Relaxed point defects in InAl3N4 (Cm)

Each is one defect in a periodic cell, named by the atoms that it adds and removes. Nearby atoms may have rearranged, and its site needn't be the most stable one. Unless it was free, the lattice is the bulk crystal's, which may come from another functional.

Fe in place of one In atom (Al27FeIn8N36, charge +3, atomic moments summing to 1.9 μB), relaxed in HSE06:
72
Lattice="0 -9.6072 0 9.1687 0 4.9334 -8.4925 -4.8036 4.9261" pbc="T T T"
In 0.003 -6.391 0.026
In 0.003 -3.213 0.026
N 1.579 -0.002 0.855
N 1.854 -6.398 1.007
N 1.855 -3.211 1.007
N -1.312 -9.61 1.253
N -1.507 -6.393 1.453
N -1.507 -3.214 1.452
Al 4.483 -9.607 2.447
Al -1.298 -7.934 2.485
Al 4.525 -6.409 2.476
Al -1.333 -4.803 2.494
Al 4.524 -3.197 2.475
Al -1.293 -1.674 2.484
Al -4.495 -11.185 2.845
Al -4.497 -8.028 2.845
Al 1.26 -9.607 2.918
Al 1.375 -6.395 2.88
Al -4.476 -4.804 2.863
Al 1.376 -3.216 2.88
N -5.471 -12.806 3.411
N 0.375 -11.226 3.444
N -5.482 -9.608 3.425
N 6.211 -9.608 3.391
N 0.373 -7.991 3.444
N -5.474 -6.408 3.409
N 6.292 -6.424 3.427
N 0.389 -4.806 3.444
N 6.291 -3.185 3.427
N -2.768 -11.182 3.578
N 3.002 -9.608 3.573
N -2.774 -8.024 3.581
N 3.08 -6.41 3.632
N -2.781 -4.8 3.641
N 3.079 -3.196 3.633
In -2.596 -12.791 4.927
In 3.262 -11.2 4.928
In -2.584 -9.604 4.928
Fe 9.152 -9.603 4.93
In 3.263 -8.013 4.927
In -2.597 -6.418 4.928
In 3.297 -4.804 4.925
Al -5.752 -12.743 5.319
Al 5.998 -9.608 5.305
Al -5.752 -6.473 5.318
Al 0.146 -11.213 5.433
Al -5.719 -9.608 5.381
Al 0.146 -8 5.432
Al 6.034 -6.404 5.388
Al 0.157 -4.803 5.405
Al 6.033 -3.204 5.388
N 5.159 -11.185 5.918
N -0.73 -9.607 5.949
N 5.161 -8.031 5.919
N 5.154 -4.805 5.941
N -0.733 -12.816 6.001
N -0.733 -6.397 6.003
N -4.165 -12.819 6.356
N -4.101 -9.606 6.392
N -4.166 -6.393 6.357
N 1.778 -4.801 6.416
N 1.767 -11.232 6.461
N 1.768 -7.977 6.458
Al 1.96 -9.603 7.439
Al 2.01 -6.363 7.414
Al 2.011 -3.241 7.415
Al -1.317 -12.843 7.802
Al -1.253 -9.608 7.786
Al -1.319 -6.372 7.802
N 0.468 -9.605 8.559
N 0.503 -13.048 8.746
N 0.503 -6.16 8.752

Fe in place of one In atom (Al27FeIn8N36, charge +2, atomic moments summing to 2.9 μB), loosely relaxed in HSE06:
72
Lattice="0 -9.6072 0 9.1687 0 4.9334 -8.4925 -4.8036 4.9261" pbc="T T T"
In -0.002 -6.427 0.009
In -0.002 -3.177 0.007
N 1.61 -9.604 0.943
N 1.849 -6.4 1.005
N 1.85 -3.206 1.005
N -1.314 -9.604 1.344
N -1.5 -6.402 1.459
N -1.499 -3.201 1.459
Al 4.495 -9.607 2.466
Al -1.302 -7.964 2.49
Al 4.529 -6.413 2.475
Al -1.335 -4.802 2.485
Al 4.53 -3.191 2.474
Al -1.299 -1.64 2.491
Al -4.504 -11.193 2.854
Al 1.289 -9.606 2.905
Al -4.505 -8.021 2.853
Al 1.374 -6.399 2.878
Al -4.493 -4.804 2.86
Al 1.375 -3.208 2.879
N -5.489 -12.811 3.416
N 0.383 -11.223 3.45
N -5.489 -9.608 3.427
N 6.229 -9.61 3.399
N 0.38 -7.991 3.449
N -5.491 -6.404 3.415
N 6.297 -6.429 3.424
N 0.391 -4.804 3.429
N 6.297 -3.183 3.423
N -2.782 -11.188 3.592
N 3.024 -9.607 3.601
N -2.784 -8.02 3.592
N 3.083 -6.414 3.629
N -2.793 -4.801 3.627
N 3.084 -3.191 3.63
In -2.606 -12.799 4.922
In 3.27 -11.2 4.938
In -2.59 -9.604 4.93
Fe 9.153 -9.608 4.932
In 3.271 -8.012 4.937
In -2.607 -6.41 4.923
In 3.302 -4.802 4.917
Al -5.772 -12.772 5.343
Al 6.037 -9.607 5.331
Al -5.771 -6.44 5.343
Al 0.145 -11.215 5.42
Al -5.73 -9.607 5.385
Al 0.146 -8.001 5.418
Al 6.043 -6.407 5.391
Al 0.152 -4.805 5.386
Al 6.043 -3.2 5.391
N 5.166 -11.187 5.928
N -0.733 -9.608 5.949
N 5.167 -8.028 5.927
N 5.158 -4.804 5.937
N -0.742 -12.818 5.973
N -0.742 -6.399 5.972
N -4.164 -12.824 6.362
N -4.106 -9.605 6.396
N 1.765 -7.983 6.448
N -4.163 -6.387 6.364
N 1.78 -4.803 6.386
N 1.764 -11.231 6.453
Al 1.953 -9.605 7.434
Al 1.979 -6.361 7.408
Al 1.981 -3.247 7.409
Al -1.283 -12.85 7.791
Al -1.247 -9.609 7.789
Al -1.28 -6.37 7.79
N 0.471 -9.606 8.569
N 0.491 -13.035 8.672
N 0.492 -6.18 8.668

Fe in place of one In atom (Al27FeIn8N36, charge +1, atomic moments summing to 3.7 μB), loosely relaxed in HSE06:
72
Lattice="0 -9.6072 0 9.1687 0 4.9334 -8.4925 -4.8036 4.9261" pbc="T T T"
In 0.003 -6.438 0.015
In 0.001 -3.165 0.014
N 1.713 -9.601 0.932
N 1.861 -6.407 1.004
N 1.86 -3.198 1.003
N -1.399 -9.607 1.356
N -1.504 -6.406 1.46
N -1.505 -3.199 1.461
Al -1.323 -11.207 2.465
Al 4.505 -9.606 2.476
Al -1.323 -8.005 2.465
Al 4.534 -6.415 2.478
Al -1.337 -4.802 2.481
Al 4.534 -3.19 2.478
Al 1.315 -9.606 2.849
Al -4.509 -11.202 2.861
Al -4.509 -8.014 2.86
Al 1.368 -6.406 2.87
Al -4.498 -4.804 2.864
Al 1.368 -3.2 2.87
N -5.488 -12.812 3.415
N 0.379 -11.215 3.436
N -5.494 -9.608 3.426
N 6.235 -9.61 3.413
N 0.379 -8.001 3.436
N -5.491 -6.403 3.415
N 6.297 -6.423 3.428
N 0.391 -4.804 3.427
N 6.294 -3.189 3.427
N -2.79 -11.196 3.602
N 3.031 -9.607 3.609
N -2.791 -8.014 3.601
N 3.079 -6.413 3.626
N -2.793 -4.802 3.624
N 3.078 -3.192 3.627
In -2.603 -12.799 4.923
In 3.268 -11.198 4.937
In -2.596 -9.605 4.926
In 3.269 -8.014 4.936
In -2.604 -6.411 4.923
In 3.298 -4.802 4.916
Al -5.762 -12.815 5.366
Al 0.146 -11.212 5.405
Al -5.73 -9.607 5.388
Al 6.055 -9.609 5.371
Al 0.146 -8.002 5.404
Al -5.762 -6.397 5.364
Al 6.038 -6.411 5.395
Al 0.155 -4.804 5.387
Al 6.038 -3.197 5.395
N 5.148 -11.196 5.934
N -0.736 -9.608 5.948
N 5.149 -8.02 5.934
N 5.155 -4.805 5.937
N -0.739 -12.817 5.966
N -0.739 -6.399 5.965
N -4.137 -12.817 6.378
N 1.759 -11.226 6.446
N -4.106 -9.606 6.402
N 1.76 -7.986 6.444
N -4.138 -6.394 6.377
N 1.783 -4.802 6.387
Al 1.947 -9.605 7.434
Al 1.967 -6.364 7.418
Al 1.971 -3.24 7.419
Al -1.273 -12.85 7.797
Al -1.244 -9.609 7.794
Al -1.271 -6.371 7.797
N 0.487 -13.001 8.642
N 0.472 -9.606 8.579
N 0.479 -6.213 8.64
Fe 0.666 -4.803 9.852

Fe in place of one In atom (Al27FeIn8N36, atomic moments summing to 4.6 μB), relaxed in HSE06:
72
Lattice="0 -9.6072 0 9.1687 0 4.9334 -8.4925 -4.8036 4.9261" pbc="T T T"
N 1.746 -9.607 0.942
N 1.862 -6.404 1.009
N 1.862 -3.205 1.009
N -1.419 -9.606 1.382
N -1.507 -6.401 1.467
N -1.507 -3.204 1.468
Al -1.329 -11.199 2.457
Al 4.521 -9.606 2.474
Al -1.329 -8.013 2.456
Al 4.536 -6.411 2.479
Al -1.344 -4.803 2.483
Al 4.536 -3.192 2.48
Al 1.33 -9.608 2.836
Al -4.512 -11.206 2.859
Al -4.513 -8.009 2.858
Al 1.367 -6.407 2.867
Al -4.513 -4.804 2.866
Al 1.367 -3.201 2.868
N -5.494 -12.809 3.414
N 0.382 -11.213 3.432
N -5.494 -9.608 3.422
N 6.248 -9.609 3.41
N 0.382 -8.004 3.431
N -5.494 -6.407 3.415
N 6.282 -6.415 3.426
N 0.389 -4.805 3.428
N 6.283 -3.195 3.426
N -2.794 -11.2 3.604
N 3.045 -9.606 3.606
N -2.795 -8.01 3.603
N 3.078 -6.407 3.627
N -2.804 -4.802 3.627
N 3.078 -3.197 3.628
In -2.604 -12.8 4.928
In 3.275 -11.198 4.933
In -2.596 -9.605 4.922
In 3.276 -8.013 4.933
In -2.604 -6.411 4.928
In 9.168 -6.436 4.932
In 3.286 -4.802 4.93
In 9.168 -3.168 4.932
Al -5.771 -12.821 5.371
Al 0.151 -11.212 5.401
Al -5.736 -9.607 5.388
Al 6.07 -9.608 5.371
Al 0.152 -8.004 5.4
Al -5.771 -6.394 5.371
Al 6.042 -6.407 5.393
Al 0.153 -4.804 5.393
Al 6.043 -3.201 5.393
N 5.153 -11.199 5.932
N -0.738 -9.608 5.945
N 5.154 -8.018 5.932
N 5.15 -4.804 5.939
N -0.74 -12.813 5.957
N -0.74 -6.403 5.957
N -4.137 -12.813 6.379
N 1.77 -11.217 6.424
N -4.106 -9.605 6.396
N 1.77 -7.993 6.423
N -4.137 -6.398 6.379
N 1.775 -4.802 6.398
Al 1.931 -12.832 7.44
Al 1.936 -9.605 7.429
Al 1.931 -6.379 7.439
Al -1.229 -12.833 7.817
Al -1.236 -9.608 7.802
Al -1.229 -6.383 7.817
N 0.48 -12.919 8.63
N 0.472 -9.605 8.572
N 0.48 -6.292 8.63
Fe 0.669 -4.802 9.854

Fe in place of one In atom (Al27FeIn8N36, charge -1, atomic moments summing to 3.7 μB), relaxed in HSE06:
72
Lattice="0 -9.6072 0 9.1687 0 4.9334 -8.4925 -4.8036 4.9261" pbc="T T T"
N 1.825 -9.607 0.998
N 1.861 -6.405 1.009
N 1.861 -3.204 1.009
N -1.462 -9.606 1.446
N -1.506 -6.401 1.471
N -1.506 -3.202 1.471
Al -1.337 -11.185 2.457
Al 4.515 -9.606 2.476
Al -1.337 -8.027 2.455
Al 4.539 -6.409 2.48
Al -1.342 -4.802 2.476
Al 4.539 -3.195 2.479
Al 1.343 -9.608 2.83
Al -4.515 -11.209 2.862
Al -4.515 -8.006 2.861
Al 1.363 -6.411 2.864
Al -4.522 -4.804 2.867
Al 1.363 -3.197 2.864
N -5.496 -12.809 3.414
N 0.385 -11.214 3.437
N -5.498 -9.608 3.421
N 6.24 -9.608 3.41
N 0.384 -8.003 3.436
N -5.496 -6.407 3.415
N 6.276 -6.41 3.427
N 0.39 -4.805 3.424
N 6.276 -3.201 3.426
N -2.803 -11.207 3.616
N 3.053 -9.605 3.623
N -2.803 -8.004 3.615
N 3.077 -6.407 3.622
N -2.809 -4.802 3.618
N 3.077 -3.196 3.622
In -2.608 -12.806 4.927
In 3.283 -11.198 4.935
In -2.598 -9.605 4.921
In 3.283 -8.011 4.934
In -2.609 -6.405 4.926
Fe -8.473 -4.803 4.929
In 3.289 -4.801 4.924
Al -5.776 -12.836 5.386
Al 0.155 -11.214 5.397
Al -5.746 -9.608 5.388
Al 6.095 -9.607 5.387
Al 0.155 -8.002 5.396
Al -5.777 -6.378 5.386
Al 6.046 -6.407 5.394
Al 0.152 -4.805 5.389
Al 6.047 -3.2 5.394
N 5.154 -11.205 5.936
N -0.738 -9.608 5.946
N 5.154 -8.01 5.936
N -0.746 -6.403 5.94
N 5.149 -4.804 5.94
N -0.745 -3.207 5.941
N -4.127 -12.806 6.386
N 1.776 -11.213 6.413
N -4.112 -9.605 6.393
N 1.775 -7.998 6.412
N -4.127 -6.405 6.385
N 1.779 -4.803 6.383
Al 1.917 -12.831 7.44
Al 1.928 -9.605 7.427
Al 1.916 -6.38 7.441
Al -1.222 -12.836 7.815
Al -1.228 -9.608 7.809
Al -1.223 -6.38 7.814
N 0.467 -12.876 8.571
N 0.475 -9.606 8.582
N 0.465 -6.335 8.571
In 0.672 -11.268 9.847
In 0.672 -7.942 9.846
